Relaxed structures from a DFT study of interstitial C in InAl7N8 (Cm)

They can include metastable forms and reference structures, such as a clean host or a free molecule. Learned potentials proposed many of the starting structures, and made any amorphous part.

A periodic cell (Al28CIn4N32, charge +3, net moment 1 μB), relaxed in HSE06:
65
Lattice="-5.0701 6.3149 5.4776 5.0701 6.3149 -5.4776 -5.1002 6.3149 -5.4806" pbc="T T T"
Al 0.11 11.191 -8.105
N -0.747 9.472 -7.681
Al -2.58 15.786 -7.353
Al -2.752 9.472 -7.311
Al -2.525 12.654 -7.305
N -0.591 12.667 -7.274
N -3.151 9.471 -5.458
In 0.021 9.471 -5.48
N 2.105 9.472 -5.488
In -5.076 12.623 -5.496
N -2.999 12.658 -5.46
N -3.11 15.786 -5.471
Al -0.012 6.292 -5.432
N 1.947 6.299 -5.449
Al -5.11 9.471 -5.432
N -0.663 7.79 -4.526
Al -2.548 7.887 -4.532
Al 2.544 7.884 -4.527
N -5.744 7.969 -4.47
N -5.744 10.973 -4.47
Al -2.548 11.056 -4.532
N -0.663 11.153 -4.526
Al -2.505 14.205 -4.52
N -5.77 14.553 -4.331
N -5.77 17.02 -4.33
C -6.066 15.786 -3.632
Al 0.004 7.878 -2.769
Al 0.004 11.064 -2.769
N -3.128 4.733 -2.698
Al -0.025 4.766 -2.703
N 1.886 4.775 -2.693
Al -5.077 7.931 -2.726
N -3.171 7.911 -2.729
N 1.907 7.882 -2.731
Al -5.077 11.011 -2.726
N -3.171 11.032 -2.729
N -3.128 14.209 -2.698
Al -4.96 14.066 -2.627
N -5.783 9.471 -1.977
N -0.696 6.36 -1.938
N -0.572 9.471 -1.866
N -0.696 12.582 -1.938
Al -2.454 3.157 -1.815
N -0.549 3.157 -1.8
Al -2.569 6.358 -1.816
Al -2.509 9.471 -1.844
Al -7.595 12.604 -1.827
N -5.661 12.591 -1.796
Al -2.569 12.585 -1.816
Al 0.138 9.472 -0.161
Al -5.083 6.336 0.046
N -3.123 6.329 0.029
In -5.099 9.471 -0.021
N -2.986 9.472 -0.017
In -10.146 12.634 -0.018
N -8.069 12.599 0.018
Al -2.526 4.744 0.95
N -5.711 7.784 1.028
Al -2.656 7.911 0.965
Al -2.656 11.032 0.965
Al -7.575 11.053 0.958
N -5.711 11.159 1.027
N -3.163 4.747 2.747
Al -5.095 7.862 2.774
N -3.184 7.854 2.785

A periodic cell (Al28CIn4N32, charge +2), relaxed in HSE06:
65
Lattice="-5.0701 6.3149 5.4776 5.0701 6.3149 -5.4776 -5.1002 6.3149 -5.4806" pbc="T T T"
Al 0.013 11.026 -8.146
N -0.736 9.459 -7.427
Al -2.5 12.612 -7.303
N -0.592 12.62 -7.294
Al -2.616 15.809 -7.285
Al -2.625 9.419 -7.231
N 1.654 6.851 -5.755
N -2.877 6.313 -5.473
Al -0.754 6.333 -5.467
Al -5.115 9.491 -5.457
In 0.006 9.462 -5.476
N 2.112 9.538 -5.477
In -5.075 12.621 -5.491
N -2.973 12.626 -5.481
Al -5.084 15.74 -5.465
N -3.165 15.783 -5.474
N -3.194 9.466 -5.428
Al -0.043 12.626 -5.441
Al -2.549 11.038 -4.559
Al -2.529 14.225 -4.595
N -5.699 7.987 -4.468
Al -2.616 7.959 -4.451
N -5.755 10.941 -4.471
N -0.679 11.153 -4.472
N -5.761 14.304 -4.478
N -0.746 7.837 -4.436
Al 2.66 8.203 -4.368
N -5.628 17.218 -4.444
N -3.182 14.267 -2.8
N -3.17 4.717 -2.685
Al -0.015 4.749 -2.719
Al -5.09 7.903 -2.684
N -3.197 7.917 -2.669
Al -0.029 7.87 -2.724
N 1.905 7.882 -2.713
Al -5.12 11.034 -2.729
N -3.187 11.039 -2.722
Al -0.019 11.042 -2.741
Al -5.115 14.224 -2.74
N 1.913 4.694 -2.644
Al -2.508 12.671 -2.176
N -0.7 6.31 -1.959
N -5.802 9.474 -1.958
Al -7.654 12.619 -1.919
N -5.742 12.629 -1.862
N -0.681 12.631 -1.95
Al -2.481 3.164 -1.832
N -0.575 3.152 -1.816
Al -2.589 6.314 -1.815
Al -2.481 9.472 -1.809
N -0.572 9.468 -1.813
N -3.165 6.303 0.018
N -2.949 9.398 0.018
In -5.052 9.487 -0.01
In -10.121 12.607 -0.001
C -3.037 12.213 0.278
Al -2.528 4.784 0.939
Al -2.534 7.82 0.938
N -5.731 7.793 0.998
Al -7.664 10.979 1.002
N -5.776 11.13 1.027
Al -2.331 10.639 1.213
N -3.188 4.735 2.74
Al -5.079 7.9 2.735
N -3.18 7.88 2.75

A periodic cell (Al28CIn4N32, charge +1, net moment 1 μB), relaxed in HSE06:
65
Lattice="-5.0701 6.3149 5.4776 5.0701 6.3149 -5.4776 -5.1002 6.3149 -5.4806" pbc="T T T"
Al 0.017 11.019 -8.146
N -0.731 9.459 -7.42
Al -2.622 9.432 -7.267
Al -2.5 12.625 -7.301
N -0.584 12.624 -7.293
Al -2.621 15.819 -7.27
In -5.084 6.309 -5.466
In 0.025 9.435 -5.473
Al -5.082 9.504 -5.463
N -3.161 9.468 -5.453
N 2.129 9.471 -5.456
In -5.07 12.624 -5.486
N -2.967 12.625 -5.478
Al -5.081 15.748 -5.462
N -3.16 15.785 -5.456
Al -0.034 12.626 -5.439
C 2.276 6.298 -5.023
Al -2.536 11.033 -4.568
Al -2.534 14.219 -4.572
N -0.733 7.802 -4.451
Al -2.604 7.922 -4.483
N -5.765 10.941 -4.492
N -0.663 11.143 -4.484
N -5.767 14.31 -4.493
N -5.606 8.042 -4.437
N -5.607 17.208 -4.437
Al 2.727 8.132 -4.327
N -3.206 11.006 -2.769
N -3.204 14.251 -2.78
N -3.165 4.711 -2.669
Al -0.023 4.748 -2.73
N 1.905 4.717 -2.658
Al -5.053 7.915 -2.667
N -3.166 7.911 -2.666
Al -0.025 7.874 -2.729
N 1.903 7.904 -2.66
Al -5.141 11.032 -2.748
Al -0.042 11.05 -2.735
Al -5.139 14.221 -2.75
Al -2.609 12.631 -2.096
N -0.69 6.31 -1.957
N -5.802 9.477 -1.945
Al -7.689 12.623 -1.905
N -5.821 12.626 -1.94
N -0.744 12.627 -1.936
Al -2.487 3.144 -1.818
N -0.58 3.15 -1.815
Al -2.576 6.31 -1.812
Al -2.487 9.479 -1.816
N -0.579 9.472 -1.814
N -3.68 12.681 -0.415
Al -5.611 12.63 -0.058
N -3.155 6.308 0.023
In -5.048 9.5 0.002
N -2.944 9.459 0.02
N -8.005 12.626 -0.006
Al -2.539 4.757 0.943
Al -2.541 7.86 0.943
N -5.732 7.794 0.994
Al -7.669 11.016 0.992
N -5.795 11.14 1.023
Al -2.345 10.794 1.152
N -3.214 4.732 2.743
Al -5.11 7.887 2.743
N -3.211 7.887 2.745

A periodic cell (Al28CIn4N32, net moment 2 μB), relaxed in HSE06:
65
Lattice="-5.0701 6.3149 5.4776 5.0701 6.3149 -5.4776 -5.1002 6.3149 -5.4806" pbc="T T T"
Al 0.02 10.996 -8.163
N -0.702 9.431 -7.421
Al -2.597 9.438 -7.3
Al -2.488 12.611 -7.331
N -0.576 12.601 -7.302
Al -2.586 15.786 -7.291
In 0.043 9.404 -5.47
N -3.201 9.474 -5.489
N 2.15 9.51 -5.485
In -5.038 12.607 -5.501
N -2.939 12.609 -5.499
Al -5.056 15.725 -5.454
N -3.133 15.759 -5.462
Al -0.504 6.393 -5.412
Al -0.013 12.613 -5.45
N 1.3 6.829 -5.267
Al -2.518 11.012 -4.582
Al -2.505 14.194 -4.564
Al -2.689 7.934 -4.488
N -5.704 8.013 -4.458
Al 2.58 8.012 -4.453
N -5.734 10.943 -4.48
N -0.641 11.126 -4.506
N -5.719 14.275 -4.474
N -0.871 7.899 -4.382
N -5.598 17.176 -4.442
Al 0.002 4.745 -2.751
N -3.163 10.989 -2.783
Al 0.029 11.019 -2.771
N -3.147 14.193 -2.751
N -3.157 4.695 -2.685
N 1.934 4.716 -2.723
Al -5.1 7.897 -2.696
N -3.215 7.898 -2.664
Al -0.022 7.873 -2.736
N 1.918 7.888 -2.681
Al -5.093 11.033 -2.736
Al -5.081 14.182 -2.722
N -0.684 6.301 -1.965
N -5.773 9.475 -1.951
Al -2.449 12.575 -2.046
N -0.578 12.61 -2.042
Al -7.641 12.609 -1.869
Al -2.467 3.128 -1.836
N -0.556 3.142 -1.841
Al -2.58 6.3 -1.826
Al -2.47 9.457 -1.83
N -0.552 9.466 -1.804
N -5.735 12.607 -1.846
C -2.73 12.4 -0.092
Al -0.022 3.166 0.012
N -3.131 6.294 0.018
N -2.923 9.394 0.003
In -5.025 9.509 -0.006
N -8.038 12.623 0.001
In -0.053 12.603 -0.018
Al -2.504 4.746 0.939
Al -2.497 7.837 0.941
N -5.701 7.795 0.97
Al -2.356 10.838 1.032
Al -7.673 11.014 0.973
N -5.8 11.135 1.021
N -3.146 4.715 2.741
Al -5.038 7.885 2.707
N -3.143 7.871 2.738

A periodic cell (Al28CIn4N32, charge -1, net moment 1 μB), relaxed in HSE06:
65
Lattice="-5.0701 6.3149 5.4776 5.0701 6.3149 -5.4776 -5.1002 6.3149 -5.4806" pbc="T T T"
Al -0.002 10.999 -8.159
N -0.706 9.432 -7.403
Al -2.603 9.45 -7.302
Al -2.499 12.616 -7.339
N -0.587 12.608 -7.295
Al -2.603 15.783 -7.29
N -3.02 6.314 -5.471
In 4.913 6.331 -5.471
In 0.067 9.355 -5.451
N -3.213 9.5 -5.501
N 2.172 9.518 -5.483
In -5.037 12.628 -5.501
N -2.937 12.612 -5.496
N -3.152 15.757 -5.453
Al -0.533 6.404 -5.41
Al -0.019 12.604 -5.445
Al -5.076 15.739 -5.449
N 1.198 6.916 -5.225
Al -2.514 11.014 -4.576
Al -2.756 7.945 -4.483
Al 2.602 7.936 -4.494
N -5.743 10.977 -4.474
N -0.636 11.108 -4.512
Al -2.514 14.191 -4.55
N -5.73 14.286 -4.466
N -0.946 7.912 -4.363
N -5.636 8.089 -4.415
N -5.622 17.18 -4.437
Al -0.021 7.871 -2.759
N -3.178 10.987 -2.788
Al 0.011 11.017 -2.765
N -3.176 4.698 -2.678
N 1.919 4.719 -2.731
Al -0.011 4.754 -2.75
Al -5.103 7.92 -2.668
N 1.924 7.889 -2.672
Al -5.108 11.038 -2.729
Al -5.095 14.184 -2.71
N -3.163 14.186 -2.745
N -3.226 7.902 -2.632
N -0.692 6.308 -1.96
Al -2.491 12.558 -1.965
N -0.601 12.603 -2.043
N -5.791 9.492 -1.925
Al -7.673 12.61 -1.853
N -5.769 12.609 -1.853
Al -2.478 3.124 -1.828
N -0.566 3.147 -1.844
Al -2.59 6.303 -1.819
Al -2.483 9.465 -1.82
N -0.564 9.461 -1.8
Al -0.028 3.202 0.018
N -3.137 6.298 0.028
N -2.938 9.399 0.015
In -5.037 9.524 0.012
C -2.703 12.529 -0.03
Al -2.512 4.743 0.948
N -5.707 7.794 0.974
Al -2.508 7.848 0.952
Al -2.396 10.914 0.982
Al -7.71 11.026 0.972
N -5.836 11.14 1.031
N -3.164 4.718 2.747
Al -5.058 7.879 2.718
N -3.16 7.877 2.744

A periodic cell (Al28CIn4N32, charge -2), relaxed in HSE06:
65
Lattice="-5.0701 6.3149 5.4776 5.0701 6.3149 -5.4776 -5.1002 6.3149 -5.4806" pbc="T T T"
Al -0.026 11.065 -8.096
N -0.702 9.481 -7.356
Al -2.594 9.477 -7.268
Al -2.515 12.638 -7.302
N -0.61 12.659 -7.262
Al -2.953 15.796 -7.27
N -2.976 6.299 -5.457
N 2.099 9.478 -5.46
N -2.98 12.661 -5.46
In -5.077 18.846 -5.499
Al -5.095 9.479 -5.447
N -3.139 9.484 -5.426
In -0.018 9.479 -5.375
N -3.026 15.792 -5.237
Al -4.999 15.794 -5.139
Al 2.566 7.873 -4.562
N -0.646 7.698 -4.532
Al -2.529 7.885 -4.501
N -5.735 7.976 -4.548
N -5.734 10.981 -4.546
Al -2.528 11.08 -4.498
N -0.645 11.259 -4.532
Al -2.494 14.196 -4.457
N -5.782 14.299 -4.313
N -5.782 17.289 -4.314
N 1.961 7.782 -2.811
Al -5.211 7.917 -2.762
Al -5.21 11.039 -2.759
N -3.18 4.74 -2.658
N 1.898 4.735 -2.67
Al -0.008 4.765 -2.694
N -3.314 7.87 -2.748
Al 0.005 7.896 -2.74
N -3.314 11.086 -2.746
Al 0.005 11.063 -2.741
N -3.182 14.22 -2.656
Al -5.099 14.21 -2.617
N -1.008 9.48 -2.525
N -0.735 6.331 -1.964
N -5.911 9.477 -1.987
N -0.733 12.628 -1.962
Al -2.692 9.477 -1.917
Al -2.504 3.165 -1.8
N -0.582 3.165 -1.807
Al -2.618 6.359 -1.826
Al -7.583 12.637 -1.823
N -5.678 12.613 -1.782
Al -2.617 12.6 -1.831
C 0.139 9.479 -1.489
In -5.135 9.479 -0.06
Al -5.066 6.373 0.025
N -3.127 6.368 0.013
In 0.019 6.428 -0.02
N -2.978 9.48 -0.027
Al -5.064 12.584 0.026
N -3.125 12.591 0.008
Al -2.503 4.769 0.914
N -5.687 7.805 1.037
Al -2.543 7.928 0.981
Al -2.544 11.031 0.982
Al -7.564 11.074 1.018
N -5.687 11.153 1.038
N -3.108 4.865 2.666
Al -5.08 7.88 2.782
N -3.174 7.907 2.805

A periodic cell (Al28CIn4N32, charge +4), relaxed in DD-RSH-CAM:
65
Lattice="-5.0701 6.3149 5.4776 5.0701 6.3149 -5.4776 -5.1002 6.3149 -5.4806" pbc="T T T"
Al 0.125 11.241 -8.081
N -0.722 9.473 -7.752
Al -2.574 15.786 -7.364
Al -2.836 9.471 -7.29
Al -2.532 12.662 -7.301
N -0.602 12.681 -7.267
N 1.944 6.301 -5.451
N 2.102 9.473 -5.49
N -3 12.657 -5.454
N -3.112 15.786 -5.477
Al -0.028 6.284 -5.428
Al -5.128 9.471 -5.42
N -3.159 9.47 -5.448
In 0.025 9.471 -5.44
N -0.668 7.781 -4.529
Al -2.547 7.885 -4.521
Al 2.542 7.885 -4.525
N -5.752 7.971 -4.461
N -5.749 10.971 -4.46
Al -2.545 11.055 -4.522
N -0.666 11.161 -4.527
Al -2.503 14.203 -4.523
N -5.749 14.61 -4.302
N -5.749 16.964 -4.302
C -5.823 15.788 -3.632
Al 0.001 7.871 -2.777
Al 0.003 11.07 -2.775
N -3.128 4.738 -2.697
Al -0.038 4.766 -2.709
N 1.886 4.766 -2.697
Al -5.079 7.939 -2.724
N -3.175 7.912 -2.722
N 1.901 7.881 -2.734
Al -5.078 11.002 -2.722
N -3.174 11.033 -2.723
N -3.128 14.203 -2.697
Al -4.946 14.019 -2.603
N -5.784 9.47 -1.98
N -0.698 6.361 -1.945
N -0.579 9.471 -1.887
N -0.696 12.582 -1.946
Al -2.455 3.156 -1.812
N -0.546 3.157 -1.796
Al -2.564 6.363 -1.82
Al -2.513 9.473 -1.842
Al -7.598 12.596 -1.827
N -5.669 12.577 -1.789
Al -2.561 12.58 -1.817
Al 0.155 9.473 -0.22
In 0.034 0.046 -0.038
Al -5.098 6.342 0.049
N -3.127 6.328 0.024
In 0.033 6.268 -0.038
In -5.113 9.473 -0.027
N -2.982 9.471 0.006
N -8.07 12.601 0.019
Al -2.525 4.746 0.952
N -5.71 7.788 1.028
Al -2.717 7.896 0.959
Al -2.721 11.046 0.959
Al -7.575 11.057 0.954
N -5.712 11.153 1.028
N -3.168 4.747 2.743
Al -5.107 7.863 2.769
N -3.183 7.862 2.781

A periodic cell (Al28CIn4N32, charge +3, net moment 1 μB), relaxed in DD-RSH-CAM:
65
Lattice="-5.0701 6.3149 5.4776 5.0701 6.3149 -5.4776 -5.1002 6.3149 -5.4806" pbc="T T T"
Al 0.111 11.188 -8.108
N -0.745 9.472 -7.687
Al -2.578 15.786 -7.355
Al -2.754 9.472 -7.313
Al -2.524 12.652 -7.305
N -0.589 12.663 -7.276
N -3.15 9.471 -5.46
In 0.02 9.471 -5.473
N 2.106 9.471 -5.487
In -5.076 12.617 -5.499
N -2.996 12.657 -5.461
N -3.11 15.786 -5.472
Al -0.015 6.292 -5.43
N 1.948 6.297 -5.448
Al -5.111 9.471 -5.432
N -0.662 7.787 -4.521
Al -2.546 7.887 -4.531
Al 2.546 7.885 -4.527
N -5.744 7.973 -4.468
N -5.744 10.97 -4.468
Al -2.546 11.056 -4.531
N -0.662 11.156 -4.521
Al -2.504 14.202 -4.52
N -5.769 14.558 -4.327
N -5.769 17.015 -4.327
C -6.071 15.786 -3.632
Al 0.004 7.877 -2.766
Al 0.004 11.066 -2.766
N -3.129 4.735 -2.697
Al -0.028 4.767 -2.706
N 1.883 4.773 -2.695
Al -5.077 7.932 -2.727
N -3.17 7.911 -2.728
N 1.908 7.881 -2.73
Al -5.077 11.011 -2.727
N -3.17 11.031 -2.728
N -3.129 14.208 -2.697
Al -4.96 14.069 -2.63
N -5.783 9.471 -1.98
N -0.697 6.36 -1.941
N -0.569 9.471 -1.861
N -0.697 12.583 -1.941
Al -2.455 3.157 -1.814
N -0.552 3.157 -1.801
Al -2.569 6.358 -1.817
Al -2.508 9.471 -1.841
Al -7.594 12.606 -1.828
N -5.659 12.595 -1.799
Al -2.569 12.585 -1.817
Al 0.14 9.472 -0.155
Al -5.085 6.336 0.047
N -3.122 6.33 0.03
In -5.104 9.471 -0.021
N -2.989 9.472 -0.014
In -10.146 12.641 -0.021
N -8.067 12.601 0.017
Al -2.524 4.744 0.951
N -5.713 7.782 1.027
Al -2.657 7.913 0.965
Al -2.657 11.03 0.965
Al -7.574 11.056 0.957
N -5.713 11.161 1.027
N -3.162 4.747 2.747
Al -5.098 7.861 2.771
N -3.187 7.856 2.783

A periodic cell (Al28CIn4N32, charge +2), relaxed in DD-RSH-CAM:
65
Lattice="-5.0701 6.3149 5.4776 5.0701 6.3149 -5.4776 -5.1002 6.3149 -5.4806" pbc="T T T"
Al 0.012 11.024 -8.147
N -0.736 9.457 -7.43
Al -2.5 12.612 -7.303
N -0.593 12.62 -7.295
Al -2.616 15.812 -7.281
Al -2.625 9.419 -7.232
N 1.667 6.848 -5.753
N -2.878 6.314 -5.47
Al -0.766 6.33 -5.464
Al -5.114 9.494 -5.455
In 0.004 9.458 -5.477
N 2.113 9.54 -5.474
In -5.077 12.622 -5.492
N -2.972 12.625 -5.484
Al -5.085 15.74 -5.463
N -3.166 15.782 -5.471
N -3.192 9.467 -5.429
Al -0.044 12.625 -5.44
Al -2.546 11.039 -4.561
Al -2.529 14.223 -4.596
N -5.696 7.993 -4.465
N -5.755 10.941 -4.469
N -0.678 11.153 -4.473
N -5.76 14.305 -4.476
N -0.751 7.832 -4.436
Al -2.615 7.962 -4.45
Al 2.666 8.213 -4.364
N -5.63 17.215 -4.442
N -3.18 14.263 -2.801
N -3.173 4.714 -2.685
Al -0.017 4.75 -2.72
Al -5.089 7.906 -2.684
N -3.197 7.918 -2.669
Al -0.031 7.868 -2.726
N 1.907 7.888 -2.715
Al -5.122 11.035 -2.728
N -3.186 11.042 -2.725
Al -0.019 11.041 -2.743
Al -5.116 14.223 -2.74
N 1.916 4.691 -2.648
Al -2.502 12.67 -2.184
N -0.702 6.31 -1.962
N -5.802 9.475 -1.958
N -0.678 12.631 -1.956
Al -7.655 12.619 -1.919
N -5.749 12.629 -1.858
Al -2.48 3.163 -1.829
N -0.575 3.152 -1.816
Al -2.59 6.313 -1.816
Al -2.48 9.471 -1.807
N -0.572 9.467 -1.814
N -3.163 6.304 0.019
N -2.948 9.398 0.021
In -5.055 9.487 -0.007
In -10.126 12.609 -0.001
C -3.031 12.216 0.275
Al -2.527 4.784 0.937
Al -2.532 7.821 0.936
N -5.732 7.791 1
Al -7.664 10.977 1.004
N -5.782 11.13 1.03
Al -2.329 10.634 1.213
N -3.188 4.735 2.74
Al -5.078 7.9 2.734
N -3.18 7.879 2.749

A periodic cell (Al28CIn4N32, charge +1, net moment 1 μB), relaxed in DD-RSH-CAM:
65
Lattice="-5.0701 6.3149 5.4776 5.0701 6.3149 -5.4776 -5.1002 6.3149 -5.4806" pbc="T T T"
Al 0.017 11.018 -8.149
N -0.73 9.457 -7.425
Al -2.62 9.43 -7.264
Al -2.501 12.624 -7.298
N -0.586 12.626 -7.296
Al -2.622 15.82 -7.267
In -5.089 6.31 -5.465
In 0.018 9.435 -5.472
Al -5.086 9.501 -5.459
N -3.165 9.467 -5.452
N 2.127 9.476 -5.454
In -5.076 12.625 -5.488
N -2.97 12.626 -5.477
Al -5.084 15.751 -5.459
N -3.163 15.786 -5.455
Al -0.039 12.625 -5.439
C 2.26 6.298 -5.028
Al -2.534 11.032 -4.571
Al -2.533 14.22 -4.575
N -0.735 7.799 -4.451
Al -2.601 7.923 -4.483
N -5.764 10.94 -4.49
N -0.664 11.144 -4.479
N -5.764 14.311 -4.49
N -5.614 8.043 -4.435
N -5.614 17.207 -4.435
Al 2.723 8.135 -4.329
N -3.2 11.009 -2.773
Al -5.137 14.22 -2.75
N -3.199 14.248 -2.782
N -3.166 4.711 -2.669
N 1.909 4.71 -2.658
Al -0.022 4.752 -2.732
Al -5.054 7.918 -2.671
N -3.168 7.911 -2.668
Al -0.024 7.871 -2.731
N 1.907 7.908 -2.66
Al -5.137 11.032 -2.749
Al -0.036 11.048 -2.735
Al -2.598 12.631 -2.103
N -0.693 6.311 -1.96
N -5.802 9.48 -1.949
Al -7.681 12.626 -1.901
N -5.818 12.625 -1.932
N -0.737 12.626 -1.944
Al -2.486 3.144 -1.815
N -0.579 3.154 -1.817
Al -2.578 6.311 -1.811
Al -2.487 9.477 -1.813
N -0.58 9.469 -1.816
N -3.677 12.673 -0.423
Al -5.608 12.63 -0.052
N -3.158 6.309 0.025
In -5.053 9.502 0.004
N -2.946 9.454 0.024
N -8.006 12.626 -0.001
Al -2.536 4.759 0.941
Al -2.537 7.858 0.941
N -5.732 7.791 0.997
Al -7.667 11.014 0.993
N -5.798 11.142 1.023
Al -2.347 10.791 1.151
N -3.207 4.736 2.744
Al -5.106 7.889 2.742
N -3.207 7.885 2.745

A periodic cell (Al28CIn4N32, net moment 2 μB), relaxed in DD-RSH-CAM:
65
Lattice="-5.0701 6.3149 5.4776 5.0701 6.3149 -5.4776 -5.1002 6.3149 -5.4806" pbc="T T T"
Al 0.02 10.995 -8.166
N -0.702 9.431 -7.424
Al -2.597 9.435 -7.299
Al -2.486 12.611 -7.33
N -0.575 12.601 -7.303
Al -2.585 15.786 -7.292
In 0.039 9.406 -5.47
N -3.198 9.472 -5.487
N 2.148 9.51 -5.484
In -5.041 12.607 -5.5
N -2.939 12.609 -5.5
Al -5.056 15.726 -5.452
N -3.133 15.76 -5.463
Al -0.5 6.389 -5.412
Al -0.013 12.613 -5.448
N 1.303 6.829 -5.265
Al -2.518 11.014 -4.582
Al -2.505 14.193 -4.565
Al -2.68 7.932 -4.488
N -5.705 8.015 -4.457
Al 2.581 8.016 -4.453
N -5.736 10.94 -4.48
N -0.643 11.128 -4.504
N -5.721 14.277 -4.475
N -0.865 7.891 -4.383
N -5.601 17.173 -4.442
Al 0.001 4.744 -2.75
N -3.162 10.991 -2.784
Al 0.03 11.023 -2.771
N -3.147 14.194 -2.754
N -3.158 4.695 -2.686
N 1.935 4.713 -2.72
Al -5.098 7.899 -2.697
N -3.213 7.898 -2.667
Al -0.025 7.873 -2.735
N 1.917 7.889 -2.682
Al -5.094 11.032 -2.738
Al -5.083 14.183 -2.726
N -0.684 6.3 -1.968
N -5.773 9.475 -1.954
Al -2.448 12.577 -2.048
N -0.579 12.61 -2.043
Al -7.64 12.609 -1.868
Al -2.467 3.129 -1.835
N -0.557 3.14 -1.84
Al -2.579 6.3 -1.828
Al -2.471 9.458 -1.828
N -0.552 9.468 -1.804
N -5.736 12.609 -1.846
C -2.732 12.4 -0.092
Al -0.02 3.165 0.015
N -3.129 6.294 0.018
N -2.923 9.395 0.004
In -5.029 9.506 -0.005
N -8.035 12.623 0.002
In -0.057 12.603 -0.017
Al -2.504 4.744 0.939
Al -2.498 7.839 0.941
N -5.703 7.792 0.973
Al -2.357 10.837 1.034
Al -7.671 11.015 0.974
N -5.8 11.137 1.023
N -3.146 4.716 2.74
Al -5.039 7.883 2.707
N -3.144 7.87 2.738

A periodic cell (Al28CIn4N32, charge -1, net moment 1 μB), relaxed in DD-RSH-CAM:
65
Lattice="-5.0701 6.3149 5.4776 5.0701 6.3149 -5.4776 -5.1002 6.3149 -5.4806" pbc="T T T"
Al -0.003 10.999 -8.162
N -0.706 9.433 -7.406
Al -2.603 9.448 -7.3
Al -2.498 12.617 -7.339
N -0.587 12.61 -7.296
Al -2.603 15.782 -7.293
N -3.016 6.314 -5.47
In 4.907 6.331 -5.47
In 0.063 9.36 -5.452
N -3.21 9.499 -5.497
N 2.169 9.519 -5.484
In -5.041 12.627 -5.499
N -2.938 12.613 -5.498
N -3.152 15.757 -5.455
Al -0.528 6.399 -5.407
Al -0.02 12.605 -5.443
Al -5.078 15.741 -5.447
N 1.2 6.915 -5.223
Al -2.515 11.017 -4.576
Al -2.514 14.191 -4.552
Al -2.745 7.943 -4.483
Al 2.603 7.939 -4.5
N -5.744 10.974 -4.473
N -0.638 11.111 -4.509
N -5.732 14.288 -4.468
N -0.938 7.905 -4.364
N -5.636 8.09 -4.414
N -5.628 17.179 -4.436
Al -0.025 7.871 -2.754
N -3.177 10.992 -2.786
Al 0.013 11.021 -2.765
N -3.178 4.698 -2.68
N 1.919 4.717 -2.727
Al -0.012 4.753 -2.748
Al -5.1 7.922 -2.671
N 1.922 7.889 -2.677
Al -5.108 11.037 -2.73
Al -5.096 14.186 -2.715
N -3.164 14.189 -2.748
N -3.224 7.903 -2.635
N -0.693 6.306 -1.961
Al -2.486 12.564 -1.966
N -0.599 12.603 -2.045
N -5.791 9.492 -1.928
Al -7.67 12.61 -1.852
N -5.767 12.611 -1.851
Al -2.477 3.126 -1.828
N -0.567 3.145 -1.842
Al -2.59 6.304 -1.821
Al -2.484 9.466 -1.818
N -0.565 9.465 -1.8
Al -0.026 3.2 0.023
N -3.136 6.297 0.027
N -2.938 9.395 0.016
In -5.04 9.521 0.011
C -2.705 12.528 -0.029
Al -2.511 4.741 0.947
N -5.709 7.791 0.976
Al -2.508 7.848 0.952
Al -2.4 10.909 0.983
Al -7.708 11.026 0.972
N -5.836 11.14 1.035
N -3.163 4.719 2.747
Al -5.058 7.877 2.718
N -3.16 7.875 2.745

A periodic cell (Al28CIn4N32, charge -2), relaxed in DD-RSH-CAM:
65
Lattice="-5.0701 6.3149 5.4776 5.0701 6.3149 -5.4776 -5.1002 6.3149 -5.4806" pbc="T T T"
Al -0.028 11.065 -8.099
N -0.704 9.481 -7.36
Al -2.595 9.477 -7.271
Al -2.514 12.639 -7.303
N -0.61 12.659 -7.261
Al -2.951 15.796 -7.272
N -2.976 6.298 -5.458
N 2.099 9.478 -5.459
N -2.98 12.663 -5.461
In -5.079 18.848 -5.498
Al -5.097 9.479 -5.444
N -3.139 9.485 -5.428
In -0.022 9.479 -5.379
N -3.025 15.792 -5.237
Al -5 15.794 -5.137
Al 2.567 7.875 -4.56
N -0.648 7.699 -4.53
Al -2.529 7.883 -4.503
N -5.736 7.978 -4.544
N -5.735 10.979 -4.541
Al -2.529 11.083 -4.499
N -0.647 11.259 -4.53
Al -2.494 14.196 -4.457
N -5.782 14.301 -4.313
N -5.782 17.287 -4.314
N 1.96 7.782 -2.81
Al -5.205 7.916 -2.761
Al -5.205 11.04 -2.758
N -3.181 4.74 -2.659
N 1.897 4.736 -2.671
Al -0.009 4.765 -2.697
N -3.308 7.87 -2.747
Al 0.003 7.894 -2.741
N -3.309 11.086 -2.744
Al 0.003 11.064 -2.742
N -3.184 14.221 -2.656
Al -5.101 14.21 -2.619
N -1.003 9.48 -2.527
N -0.736 6.33 -1.966
N -5.903 9.477 -1.989
N -0.734 12.629 -1.964
Al -2.684 9.477 -1.918
Al -2.505 3.165 -1.798
N -0.583 3.165 -1.806
Al -2.618 6.356 -1.825
Al -7.582 12.636 -1.823
N -5.678 12.614 -1.782
Al -2.616 12.602 -1.831
C 0.14 9.479 -1.488
In -5.139 9.479 -0.054
Al -5.069 6.37 0.027
N -3.127 6.366 0.013
In 0.016 6.426 -0.018
N -2.978 9.48 -0.028
Al -5.066 12.587 0.029
N -3.124 12.592 0.008
Al -2.502 4.767 0.917
N -5.69 7.801 1.037
Al -2.542 7.929 0.98
Al -2.542 11.03 0.981
Al -7.564 11.074 1.017
N -5.69 11.157 1.038
N -3.109 4.865 2.666
Al -5.081 7.879 2.779
N -3.175 7.906 2.804
